Relaxed structures from a DFT study of interstitial Si in Mo3Si (Pm-3n)

They can include metastable forms and reference structures, such as a clean host or a free molecule. Learned potentials proposed many of the starting structures, and made any amorphous part.

A periodic cell (Mo96Si33), relaxed in r2SCAN:
129
Lattice="9.7678 9.7678 0 9.7678 0 9.7678 9.7678 0 -9.7678" pbc="T T T"
Si 17.094 7.353 -7.356
Mo 8.558 -0.001 -7.301
Si 12.254 2.435 -7.281
Mo 13.448 4.886 -7.322
Mo 15.883 4.898 -7.335
Mo 20.769 9.757 -7.3
Mo 14.67 2.436 -6.058
Mo 14.644 7.344 -6.109
Mo 19.546 7.334 -6.108
Mo 9.803 2.437 -6.044
Mo 17.122 6.158 -4.979
Si 14.653 0.003 -4.865
Mo 12.222 1.205 -4.862
Mo 12.224 3.661 -4.853
Mo 17.106 3.708 -4.948
Si 14.618 4.884 -4.95
Mo 12.216 6.118 -4.855
Mo 21.979 8.534 -4.882
Mo 17.098 8.569 -4.885
Si 19.54 9.767 -4.866
Mo 7.327 1.225 -4.835
Si 9.796 4.886 -4.816
Mo 19.54 7.331 -3.671
Mo 14.616 7.419 -3.692
Mo 9.75 2.435 -3.624
Mo 14.677 2.472 -3.584
Si 17.233 2.268 -2.673
Mo 15.902 5.213 -2.746
Si 12.117 2.437 -2.467
Mo 18.325 4.942 -2.519
Mo 23.157 9.68 -2.454
Mo 3.648 0.024 -2.422
Mo 6.088 0.013 -2.431
Mo 8.535 0.006 -2.426
Si 7.311 2.45 -2.405
Mo 13.481 4.846 -2.407
Mo 8.551 4.892 -2.421
Mo 11.013 4.885 -2.404
Mo 20.759 4.874 -2.438
Si 12.213 7.319 -2.423
Si 21.964 7.291 -2.434
Si 17.133 7.419 -2.422
Mo 20.736 9.747 -2.428
Mo 25.605 9.727 -2.437
Mo 4.878 2.44 -1.195
Mo 9.741 2.426 -1.189
Mo 19.483 2.477 -1.191
Mo 9.767 7.337 -1.204
Mo 19.536 7.315 -1.214
Mo 24.41 7.312 -1.216
Mo 14.637 7.361 -1.241
Mo 14.285 2.15 -1.146
Mo 16.157 3.596 -1.043
Si 19.514 0.024 0.013
Mo 2.452 1.211 0.019
Mo 7.312 1.2 0.016
Mo 12.139 3.62 0.029
Mo 21.988 3.646 0.021
Mo 7.319 3.661 0.015
Si 4.893 4.873 0.006
Si 9.745 4.885 0.006
Si 19.634 4.947 0
Mo 17.11 5.999 -0.031
Mo 7.322 6.117 0.007
Mo 12.177 6.099 0.015
Mo 21.997 6.095 0.02
Mo 12.202 8.544 0.016
Mo 17.083 8.498 0.024
Mo 21.956 8.52 0.023
Mo 26.866 8.586 0.011
Si 19.486 9.734 0.017
Si 14.655 9.761 0.018
Mo 12.093 1.165 0.054
Mo 17.051 1.298 0.054
Si 14.497 4.989 0.107
Si 24.417 9.682 0.053
Si 17.684 3.664 0.666
Mo 4.88 2.43 1.246
Mo 9.732 2.432 1.244
Mo 9.766 7.34 1.227
Mo 14.654 7.324 1.232
Mo 19.537 7.319 1.249
Mo 24.415 7.317 1.228
Mo 14.579 2.401 1.255
Mo 19.637 2.401 1.298
Si 7.31 2.437 2.43
Mo 8.552 4.889 2.426
Mo 10.979 4.887 2.449
Si 12.217 7.317 2.447
Si 17.09 7.299 2.438
Mo 15.862 0.004 2.465
Si 12.187 2.435 2.467
Mo 13.422 4.869 2.476
Mo 15.883 4.868 2.475
Mo 20.795 4.885 2.494
Si 21.974 7.324 2.464
Mo 15.869 9.746 2.454
Mo 18.303 9.746 2.451
Mo 13.435 9.758 2.465
Mo 20.736 9.756 2.469
Mo 23.173 9.762 2.464
Si 17.072 2.368 2.588
Mo 18.367 4.927 2.579
Mo 9.761 2.434 3.665
Mo 14.64 2.451 3.691
Mo 14.655 7.313 3.678
Mo 19.543 7.332 3.695
Mo 7.326 1.211 4.834
Si 9.757 0.001 4.904
Si 14.642 0.035 4.89
Mo 12.202 1.224 4.904
Mo 12.208 3.663 4.896
Mo 17.098 3.675 4.931
Si 9.778 4.889 4.871
Si 14.656 4.876 4.899
Mo 12.212 6.099 4.891
Mo 17.095 6.108 4.926
Mo 17.091 8.538 4.89
Mo 21.962 8.558 4.904
Mo 14.644 2.445 6.134
Mo 9.806 2.451 6.102
Mo 14.651 7.303 6.111
Mo 19.544 7.328 6.129
Mo 13.434 4.878 7.34
Mo 15.876 4.884 7.345
Mo 18.313 9.737 7.339
Mo 10.986 0.013 7.35
Si 12.197 2.45 7.358
Si 17.091 7.324 7.352

A periodic cell (Mo96Si33), relaxed in r2SCAN:
129
Lattice="9.7678 9.7678 0 9.7678 0 9.7678 9.7678 0 -9.7678" pbc="T T T"
Mo 10.98 0.007 -7.337
Si 12.259 2.439 -7.309
Mo 13.45 4.873 -7.345
Mo 15.879 4.883 -7.342
Si 17.123 7.277 -7.347
Mo 18.297 9.757 -7.318
Mo 14.652 2.439 -6.113
Mo 9.777 2.468 -6.135
Mo 14.627 7.276 -6.11
Mo 19.532 7.341 -6.12
Si 9.767 0.01 -4.892
Mo 12.2 1.222 -4.895
Mo 12.196 3.666 -4.9
Mo 17.09 3.66 -4.903
Si 14.64 4.866 -4.901
Mo 12.203 6.105 -4.889
Mo 17.087 6.088 -4.912
Mo 17.085 8.492 -4.871
Mo 21.977 8.552 -4.898
Si 14.614 9.736 -4.862
Mo 7.335 1.128 -4.638
Mo 9.764 2.449 -3.684
Mo 14.642 2.444 -3.673
Mo 14.639 7.32 -3.673
Mo 19.543 7.336 -3.682
Mo 10.986 0.004 -2.456
Mo 13.429 0.005 -2.457
Si 12.208 2.447 -2.456
Si 17.084 2.415 -2.507
Mo 8.549 4.892 -2.464
Mo 10.986 4.889 -2.455
Mo 13.43 4.89 -2.456
Mo 15.86 4.902 -2.498
Mo 18.322 4.912 -2.51
Mo 20.759 4.9 -2.466
Si 17.092 7.331 -2.456
Si 21.982 7.337 -2.462
Mo 15.867 0.002 -2.448
Si 7.331 2.478 -2.405
Si 12.201 7.325 -2.45
Mo 13.425 9.762 -2.446
Mo 15.862 9.75 -2.402
Mo 18.324 9.759 -2.414
Mo 19.559 2.454 -1.294
Mo 4.896 2.442 -1.214
Mo 9.773 2.449 -1.239
Mo 14.652 2.444 -1.228
Mo 9.766 7.329 -1.234
Mo 14.641 7.326 -1.23
Mo 19.545 7.341 -1.239
Mo 24.417 7.331 -1.235
Mo 17.08 3.766 -0.275
Si 19.57 4.926 -0.05
Si 9.775 0.028 -0.011
Mo 2.481 1.215 -0.028
Mo 7.325 1.234 -0.009
Mo 12.219 1.228 -0.012
Mo 17.113 1.243 -0.023
Mo 7.331 3.674 -0.012
Mo 12.216 3.672 -0.017
Mo 22.029 3.676 -0.037
Si 9.769 4.892 -0.018
Si 14.649 4.884 -0.02
Mo 7.327 6.113 -0.022
Mo 12.207 6.109 -0.014
Mo 21.986 6.114 -0.025
Mo 17.099 6.17 -0.041
Mo 12.207 8.553 -0.015
Mo 17.096 8.573 0.001
Mo 21.981 8.556 -0.023
Mo 26.862 8.558 -0.013
Si 14.653 9.764 0.008
Si 24.423 9.766 -0.015
Mo 19.791 2.436 1.11
Mo 4.887 2.445 1.215
Mo 14.639 2.426 1.224
Mo 9.764 2.454 1.201
Mo 9.769 7.338 1.203
Mo 14.651 7.321 1.208
Mo 24.404 7.288 1.196
Mo 19.557 7.386 1.198
Si 17.68 3.046 1.84
Mo 6.096 0.008 2.435
Mo 8.537 0.011 2.43
Mo 10.966 0.02 2.432
Si 7.324 2.447 2.428
Si 12.157 2.454 2.397
Mo 8.551 4.886 2.42
Mo 10.991 4.896 2.425
Mo 13.435 4.888 2.425
Mo 15.886 4.905 2.406
Mo 20.814 4.915 2.421
Mo 18.412 5.154 2.44
Si 12.208 7.331 2.428
Si 21.976 7.331 2.428
Si 17.06 7.385 2.435
Mo 25.539 9.508 2.415
Mo 23.137 9.746 2.435
Mo 13.425 9.766 2.431
Si 16.503 1.847 3.016
Mo 9.761 2.449 3.641
Mo 14.393 2.458 3.746
Mo 14.646 7.324 3.653
Mo 19.548 7.374 3.66
Si 9.763 4.898 4.848
Si 4.879 0.002 4.873
Si 9.744 0.009 4.88
Mo 7.317 1.22 4.867
Mo 12.155 1.218 4.892
Mo 12.167 3.679 4.883
Mo 17.071 3.651 4.878
Si 14.644 4.89 4.864
Si 19.529 4.896 4.871
Mo 12.208 6.109 4.871
Mo 17.089 6.103 4.868
Mo 17.089 8.548 4.878
Mo 21.965 8.548 4.881
Mo 14.624 2.44 6.15
Mo 9.751 2.451 6.07
Mo 14.65 7.332 6.09
Mo 19.535 7.331 6.09
Mo 8.543 0.007 7.323
Si 12.208 2.447 7.312
Mo 13.433 4.898 7.306
Mo 15.872 4.887 7.3
Si 17.092 7.331 7.312
Mo 20.75 9.764 7.317
Si 14.672 4.885 9.744
Si 9.771 0.004 9.76

A periodic cell (Mo96Si33), relaxed in r2SCAN:
129
Lattice="9.7678 9.7678 0 9.7678 0 9.7678 9.7678 0 -9.7678" pbc="T T T"
Mo 13.363 4.865 -7.355
Mo 15.83 4.86 -7.318
Si 17.045 7.271 -7.317
Mo 18.243 9.643 -7.276
Mo 20.726 9.742 -7.332
Si 12.335 2.353 -7.221
Mo 9.733 2.487 -6.207
Mo 14.661 2.441 -6.104
Mo 14.626 7.311 -6.085
Mo 19.515 7.296 -6.095
Si 9.751 0.018 -4.904
Si 14.624 0.008 -4.886
Mo 7.304 1.206 -4.885
Mo 12.187 1.224 -4.881
Mo 17.074 3.659 -4.867
Si 14.628 4.879 -4.884
Si 19.519 4.871 -4.88
Mo 17.065 6.095 -4.875
Mo 17.067 8.529 -4.871
Mo 21.954 8.546 -4.89
Mo 12.205 3.697 -4.842
Si 9.708 4.878 -4.784
Mo 12.225 6.148 -4.783
Mo 9.759 2.432 -3.705
Mo 14.639 2.439 -3.659
Mo 19.518 7.334 -3.666
Mo 14.647 7.32 -3.645
Mo 8.538 0.005 -2.457
Mo 10.973 0.003 -2.458
Si 7.355 2.439 -2.469
Mo 18.296 4.886 -2.469
Mo 20.77 4.893 -2.476
Si 12.187 2.438 -2.443
Si 17.095 2.443 -2.411
Mo 8.538 4.881 -2.429
Mo 10.986 4.886 -2.422
Mo 13.425 4.878 -2.41
Mo 15.855 4.873 -2.422
Si 12.2 7.333 -2.401
Si 17.083 7.32 -2.435
Si 21.956 7.321 -2.432
Mo 13.436 9.759 -2.44
Mo 15.873 9.754 -2.447
Mo 23.174 9.758 -2.446
Mo 25.608 9.756 -2.446
Mo 4.981 2.401 -1.27
Mo 9.762 2.44 -1.235
Mo 14.623 2.436 -1.224
Mo 9.746 7.289 -1.211
Mo 14.639 7.319 -1.21
Mo 24.388 7.318 -1.23
Mo 19.515 7.394 -1.225
Mo 19.556 2.398 -1.14
Mo 22.327 3.601 -0.281
Si 19.371 5.139 -0.173
Si 9.77 9.632 -0.067
Si 9.764 0.026 0.002
Mo 2.49 1.2 -0.032
Mo 7.342 1.212 -0.003
Mo 12.194 1.209 -0.005
Mo 16.974 1.157 -0.034
Mo 7.332 3.644 -0.009
Mo 17.133 3.647 0.044
Mo 12.197 3.65 0.005
Si 4.957 4.924 0.002
Si 9.763 4.859 0.015
Si 14.645 4.865 0.015
Mo 21.931 6.04 0.037
Mo 7.324 6.079 0
Mo 12.198 6.088 0.01
Mo 17.032 6.123 0.015
Mo 12.201 8.531 0.016
Mo 21.939 8.514 0.001
Mo 26.806 8.499 0.002
Mo 17.08 8.56 -0.001
Si 24.356 9.737 0
Si 14.653 9.757 0
Mo 20.439 3.51 1.146
Si 18.932 1.784 1.229
Mo 4.934 2.427 1.185
Mo 9.755 2.441 1.226
Mo 14.623 2.434 1.211
Mo 9.743 7.29 1.24
Mo 14.633 7.327 1.228
Mo 24.386 7.308 1.226
Mo 19.503 7.405 1.273
Si 12.181 2.449 2.438
Mo 10.966 4.878 2.449
Mo 13.408 4.883 2.444
Mo 15.851 4.893 2.439
Si 12.186 7.323 2.442
Si 21.99 7.404 2.449
Mo 13.418 9.749 2.434
Mo 25.583 9.729 2.45
Mo 6.094 0.007 2.452
Mo 8.521 0.029 2.454
Mo 10.959 0.022 2.463
Mo 13.394 0.009 2.452
Si 7.328 2.449 2.45
Si 16.978 2.455 2.511
Mo 8.523 4.875 2.457
Mo 18.285 4.976 2.509
Si 17.063 7.353 2.454
Mo 20.712 5.194 2.782
Mo 9.752 2.449 3.681
Mo 14.613 2.435 3.66
Mo 14.63 7.332 3.665
Mo 19.488 7.433 3.722
Si 9.748 0.043 4.917
Mo 7.307 1.229 4.905
Mo 12.195 1.228 4.882
Mo 12.199 3.671 4.878
Mo 17.074 3.67 4.88
Si 14.645 4.889 4.857
Mo 12.19 6.113 4.869
Mo 17.069 6.126 4.896
Mo 17.063 8.563 4.899
Mo 21.965 8.565 4.909
Si 24.403 9.76 4.889
Mo 14.654 2.432 6.085
Mo 14.631 7.338 6.1
Mo 19.512 7.34 6.134
Mo 9.743 2.443 6.15
Si 12.193 2.403 7.249
Mo 13.451 4.909 7.247
Mo 15.873 4.883 7.312
Si 17.07 7.321 7.332
Mo 18.283 9.756 7.332
Mo 20.747 9.757 7.337

A periodic cell (Mo96Si33), relaxed in r2SCAN:
129
Lattice="9.7678 9.7678 0 9.7678 0 9.7678 9.7678 0 -9.7678" pbc="T T T"
Si 11.621 1.849 -7.92
Mo 15.933 4.91 -7.319
Mo 13.529 5.144 -7.338
Si 17.095 7.326 -7.326
Mo 20.66 9.507 -7.315
Mo 18.256 9.741 -7.333
Si 12.8 3.034 -6.732
Mo 9.759 2.42 -6.122
Mo 19.523 7.284 -6.094
Mo 14.675 7.379 -6.096
Mo 14.912 2.43 -6.007
Mo 7.338 1.222 -4.886
Mo 12.232 1.237 -4.872
Mo 17.148 3.671 -4.861
Si 9.768 4.878 -4.878
Mo 17.105 6.109 -4.873
Mo 12.217 6.164 -4.857
Mo 17.1 8.551 -4.875
Mo 21.981 8.553 -4.886
Si 19.542 9.761 -4.883
Si 14.689 4.92 -4.848
Mo 12.199 3.761 -4.622
Mo 9.77 2.439 -3.67
Mo 14.663 7.336 -3.659
Mo 19.535 7.326 -3.664
Mo 14.679 2.448 -3.603
Mo 13.43 0.002 -2.453
Mo 13.442 9.754 -2.485
Mo 8.548 0 -2.441
Si 7.327 2.442 -2.442
Si 12.203 2.41 -2.39
Si 17.095 2.442 -2.442
Mo 8.548 4.885 -2.442
Mo 10.979 4.897 -2.4
Mo 13.44 4.906 -2.388
Mo 15.877 4.894 -2.431
Mo 18.32 4.893 -2.437
Mo 20.759 4.882 -2.431
Si 12.21 7.325 -2.442
Si 17.101 7.332 -2.436
Si 21.978 7.326 -2.442
Mo 15.873 9.767 -2.442
Mo 20.754 9.764 -2.45
Mo 25.637 9.759 -2.447
Mo 19.51 2.434 -1.281
Mo 4.883 2.444 -1.215
Mo 9.761 2.439 -1.225
Mo 14.638 2.446 -1.2
Mo 9.757 7.315 -1.225
Mo 14.661 7.331 -1.216
Mo 19.537 7.327 -1.221
Mo 24.421 7.325 -1.221
Mo 2.455 1.122 -0.263
Si 4.886 0.005 -0.007
Si 14.63 0.003 -0.01
Mo 7.319 1.217 -0.003
Mo 12.203 1.214 0.002
Mo 17.041 1.212 -0.023
Mo 21.957 3.646 -0.014
Mo 7.315 3.661 0.002
Mo 12.209 3.655 0.005
Mo 17.053 3.673 -0.014
Si 9.759 4.861 0.003
Si 14.649 4.893 0.022
Si 19.53 4.885 0.005
Si 24.415 4.889 -0.001
Mo 7.321 6.1 -0.009
Mo 12.206 6.083 0.015
Mo 17.095 6.104 -0.001
Mo 21.976 6.098 0.001
Mo 12.203 8.487 -0.027
Mo 17.096 8.547 0
Mo 21.975 8.543 -0.008
Mo 26.852 8.543 -0.011
Si 19.533 9.764 -0.003
Mo 19.276 2.453 1.123
Mo 9.771 2.434 1.215
Mo 14.647 2.443 1.229
Mo 4.894 2.463 1.238
Mo 9.746 7.271 1.212
Mo 14.651 7.336 1.222
Mo 19.533 7.318 1.217
Mo 24.434 7.367 1.21
Mo 6.099 0.001 2.439
Mo 10.983 0.002 2.434
Mo 13.423 0.005 2.44
Mo 15.852 0.014 2.437
Si 7.378 2.434 2.41
Si 12.211 2.442 2.442
Mo 8.569 4.869 2.446
Mo 10.997 4.878 2.444
Mo 13.438 4.881 2.449
Mo 15.877 4.891 2.444
Mo 18.322 4.882 2.445
Si 12.242 7.274 2.449
Si 17.094 7.326 2.442
Si 21.947 7.377 2.434
Mo 13.415 9.755 2.42
Mo 18.312 9.76 2.439
Si 17.043 2.449 2.473
Mo 20.773 4.896 2.463
Mo 9.774 2.44 3.655
Mo 14.65 2.449 3.669
Mo 14.656 7.333 3.667
Mo 19.538 7.314 3.661
Si 14.662 0.022 4.88
Mo 7.368 1.21 4.897
Mo 12.212 1.228 4.878
Mo 12.218 3.669 4.881
Mo 17.102 3.666 4.887
Si 9.79 4.88 4.893
Si 14.656 4.887 4.887
Mo 12.213 6.108 4.891
Mo 17.093 6.104 4.883
Mo 17.094 8.547 4.885
Mo 21.983 8.568 4.869
Si 14.659 9.766 4.878
Si 19.54 9.758 4.862
Mo 9.783 2.437 6.083
Mo 14.66 2.444 6.108
Mo 14.652 7.324 6.104
Mo 19.527 7.32 6.1
Si 12.218 2.473 7.273
Mo 13.435 4.887 7.333
Mo 15.873 4.883 7.325
Si 17.088 7.319 7.319
Mo 20.749 9.745 7.271
Mo 18.311 9.756 7.315
Si 19.5 9.731 9.731

A periodic cell (Mo96Si33), relaxed in r2SCAN:
129
Lattice="9.7678 9.7678 0 9.7678 0 9.7678 9.7678 0 -9.7678" pbc="T T T"
Si 17.075 7.359 -7.362
Mo 8.538 0.01 -7.312
Si 12.221 2.436 -7.301
Mo 13.428 4.89 -7.318
Mo 15.848 4.892 -7.348
Mo 20.762 9.761 -7.307
Mo 14.643 2.438 -6.1
Mo 9.762 2.45 -6.09
Mo 14.623 7.337 -6.112
Mo 19.519 7.345 -6.112
Mo 17.037 6.159 -4.987
Si 9.757 0.032 -4.883
Si 14.645 0.008 -4.862
Mo 7.303 1.23 -4.851
Mo 12.2 1.225 -4.868
Mo 12.196 3.662 -4.871
Mo 17.063 3.704 -4.939
Si 14.626 4.889 -4.891
Mo 12.187 6.1 -4.877
Mo 17.069 8.572 -4.892
Mo 21.974 8.558 -4.869
Mo 14.618 2.455 -3.656
Mo 14.628 7.329 -3.674
Mo 19.545 7.41 -3.689
Mo 9.751 2.446 -3.646
Mo 18.237 5.169 -2.799
Si 16.99 2.343 -2.573
Mo 15.836 4.921 -2.496
Mo 6.096 0.007 -2.433
Mo 8.539 0.011 -2.437
Mo 10.981 0.02 -2.429
Mo 13.414 0.011 -2.425
Mo 15.86 0.003 -2.425
Si 12.191 2.448 -2.424
Si 7.317 2.451 -2.419
Mo 8.518 4.885 -2.435
Mo 10.956 4.879 -2.436
Mo 13.399 4.873 -2.439
Mo 20.676 4.853 -2.401
Si 12.201 7.29 -2.438
Si 21.957 7.322 -2.427
Si 17.039 7.408 -2.432
Mo 13.433 9.748 -2.436
Mo 19.829 2.107 -1.183
Mo 4.891 2.426 -1.197
Mo 9.746 2.44 -1.205
Mo 14.609 2.453 -1.197
Mo 9.755 7.311 -1.224
Mo 14.626 7.32 -1.217
Mo 24.407 7.347 -1.211
Mo 19.53 7.365 -1.241
Mo 18.148 3.745 -0.908
Si 9.74 0.001 0.011
Si 14.654 0.026 0.011
Mo 2.533 1.167 0.041
Mo 7.317 1.208 0.01
Mo 12.164 1.217 0.015
Mo 17.123 1.329 0.029
Mo 12.158 3.649 0.019
Mo 22.041 3.616 0.027
Mo 7.309 3.663 0.006
Si 4.894 4.888 -0.002
Si 9.727 4.875 -0.001
Si 14.5 4.956 -0.008
Mo 17.034 6.029 -0.026
Mo 7.308 6.125 0
Mo 12.157 6.1 0.015
Mo 22.03 6.115 0.015
Mo 12.209 8.524 0.018
Mo 17.08 8.507 0.019
Mo 21.97 8.555 0.011
Mo 26.836 8.595 0.003
Si 14.679 9.74 0.014
Si 9.746 9.673 0.053
Si 19.777 5.063 0.16
Si 16.421 3.66 0.597
Mo 4.897 2.435 1.24
Mo 9.744 2.432 1.238
Mo 19.612 2.38 1.244
Mo 9.749 7.319 1.223
Mo 14.624 7.325 1.247
Mo 24.409 7.346 1.224
Mo 19.522 7.359 1.234
Mo 14.511 2.397 1.287
Si 7.317 2.439 2.433
Mo 18.283 4.845 2.396
Mo 8.512 4.898 2.429
Mo 10.948 4.889 2.438
Si 17.079 7.3 2.435
Si 21.956 7.324 2.446
Mo 15.842 0.006 2.457
Si 12.14 2.439 2.485
Mo 13.368 4.888 2.491
Mo 20.759 4.874 2.498
Si 12.189 7.326 2.46
Mo 13.431 9.758 2.467
Mo 15.865 9.752 2.455
Mo 18.295 9.756 2.456
Mo 20.731 9.765 2.465
Mo 23.165 9.761 2.463
Si 17.092 2.379 2.551
Mo 15.793 4.923 2.555
Mo 9.728 2.44 3.699
Mo 14.598 2.439 3.715
Mo 14.624 7.335 3.69
Mo 19.509 7.312 3.674
Si 9.793 4.887 4.805
Si 9.747 0.005 4.901
Si 14.628 0.001 4.894
Mo 7.31 1.226 4.869
Mo 12.18 1.207 4.904
Mo 12.177 3.663 4.912
Mo 17.071 3.678 4.907
Si 14.605 4.889 4.942
Si 19.501 4.874 4.885
Mo 12.186 6.12 4.91
Mo 17.073 6.114 4.907
Mo 17.076 8.549 4.89
Mo 21.956 8.534 4.883
Mo 14.646 2.438 6.136
Mo 14.627 7.335 6.124
Mo 19.514 7.299 6.104
Mo 9.733 2.477 6.166
Si 12.272 2.44 7.308
Mo 15.845 4.894 7.335
Si 17.074 7.332 7.342
Mo 18.333 9.731 7.325
Mo 20.784 9.673 7.305
Mo 13.382 4.889 7.358

A periodic cell (Mo96Si33), relaxed in r2SCAN:
129
Lattice="9.7678 9.7678 0 9.7678 0 9.7678 9.7678 0 -9.7678" pbc="T T T"
Si 12.224 2.435 -7.356
Mo 8.541 0.009 -7.345
Mo 13.431 4.89 -7.339
Mo 15.851 4.892 -7.309
Si 17.078 7.358 -7.295
Mo 20.766 9.761 -7.35
Mo 9.847 2.381 -6.134
Mo 14.668 2.435 -6.13
Mo 14.644 7.346 -6.113
Mo 19.521 7.318 -6.113
Mo 12.306 1.166 -4.931
Mo 7.359 1.326 -4.919
Mo 12.276 3.616 -4.916
Mo 17.081 3.663 -4.896
Si 14.665 4.887 -4.888
Si 19.5 4.874 -4.888
Mo 12.263 6.113 -4.904
Mo 17.08 6.124 -4.889
Mo 21.98 8.523 -4.907
Mo 17.071 8.594 -4.892
Si 19.517 9.673 -4.943
Mo 8.376 3.735 -3.972
Mo 10.07 2.109 -3.709
Mo 14.662 2.426 -3.692
Mo 14.642 7.346 -3.678
Mo 19.526 7.311 -3.665
Mo 3.65 0.011 -2.465
Mo 6.095 0.001 -2.464
Mo 15.868 0.007 -2.456
Si 17.089 2.451 -2.471
Mo 10.912 4.852 -2.488
Mo 13.386 4.889 -2.48
Mo 15.849 4.894 -2.457
Mo 18.29 4.884 -2.455
Mo 20.728 4.879 -2.453
Si 12.192 7.321 -2.462
Si 17.077 7.331 -2.464
Si 21.973 7.289 -2.451
Mo 23.205 9.748 -2.454
Si 12.276 2.44 -2.429
Mo 18.337 9.731 -2.447
Mo 20.787 9.672 -2.426
Si 7.222 2.338 -2.311
Mo 8.474 5.173 -2.093
Mo 14.649 2.437 -1.257
Mo 9.736 2.477 -1.29
Mo 19.523 2.446 -1.244
Mo 4.852 2.455 -1.232
Mo 14.63 7.334 -1.245
Mo 19.517 7.299 -1.226
Mo 24.399 7.33 -1.215
Mo 9.782 7.411 -1.199
Si 14.608 4.889 -0.064
Si 4.88 0.007 -0.027
Si 9.751 0.005 -0.023
Si 14.632 0 -0.016
Si 19.529 0.033 -0.006
Mo 2.436 1.225 -0.021
Mo 7.313 1.225 0.012
Mo 12.183 1.206 -0.025
Mo 17.075 1.229 -0.039
Mo 12.18 3.663 -0.033
Mo 17.074 3.678 -0.029
Mo 21.967 3.662 -0.018
Si 19.505 4.874 -0.006
Si 24.397 4.889 0.002
Mo 12.19 6.119 -0.031
Mo 17.076 6.113 -0.029
Mo 21.959 6.1 -0.012
Mo 17.079 8.548 -0.012
Mo 21.96 8.534 -0.004
Mo 12.21 8.558 -0.02
Mo 26.84 8.572 0.003
Mo 7.299 3.704 0.051
Si 9.795 4.887 0.074
Mo 7.273 6.159 0.098
Mo 4.878 2.437 1.211
Mo 9.732 2.439 1.178
Mo 14.601 2.439 1.163
Mo 19.533 2.45 1.2
Mo 9.755 7.345 1.222
Mo 14.627 7.335 1.189
Mo 19.513 7.311 1.204
Mo 24.394 7.336 1.223
Si 17.096 2.378 2.325
Mo 15.797 4.923 2.322
Mo 15.846 0.006 2.421
Si 7.321 2.439 2.445
Si 12.144 2.438 2.394
Mo 8.516 4.898 2.449
Mo 10.951 4.889 2.441
Mo 13.371 4.888 2.387
Mo 20.762 4.873 2.383
Si 12.193 7.325 2.419
Si 17.083 7.3 2.444
Si 21.96 7.323 2.433
Mo 13.435 9.758 2.412
Mo 15.869 9.752 2.424
Mo 18.299 9.756 2.423
Mo 20.734 9.764 2.414
Mo 23.169 9.76 2.416
Mo 18.286 4.846 2.478
Mo 9.748 2.432 3.64
Mo 14.516 2.397 3.592
Mo 14.629 7.325 3.632
Mo 19.525 7.357 3.645
Si 16.428 3.66 4.277
Si 19.772 5.059 4.723
Si 9.744 0.001 4.867
Si 14.657 0.026 4.868
Mo 7.321 1.208 4.869
Mo 12.169 1.216 4.864
Mo 12.164 3.649 4.86
Si 14.506 4.956 4.886
Mo 17.04 6.027 4.906
Mo 12.161 6.099 4.863
Mo 17.084 8.506 4.86
Mo 21.973 8.554 4.867
Si 14.683 9.739 4.864
Mo 9.75 2.44 6.083
Mo 14.617 2.454 6.075
Mo 14.63 7.32 6.096
Mo 19.533 7.365 6.12
Mo 8.543 0.012 7.316
Mo 10.985 0.021 7.307
Si 12.195 2.448 7.302
Mo 13.404 4.873 7.318
Si 17.043 7.409 7.31
Mo 15.84 4.922 7.377
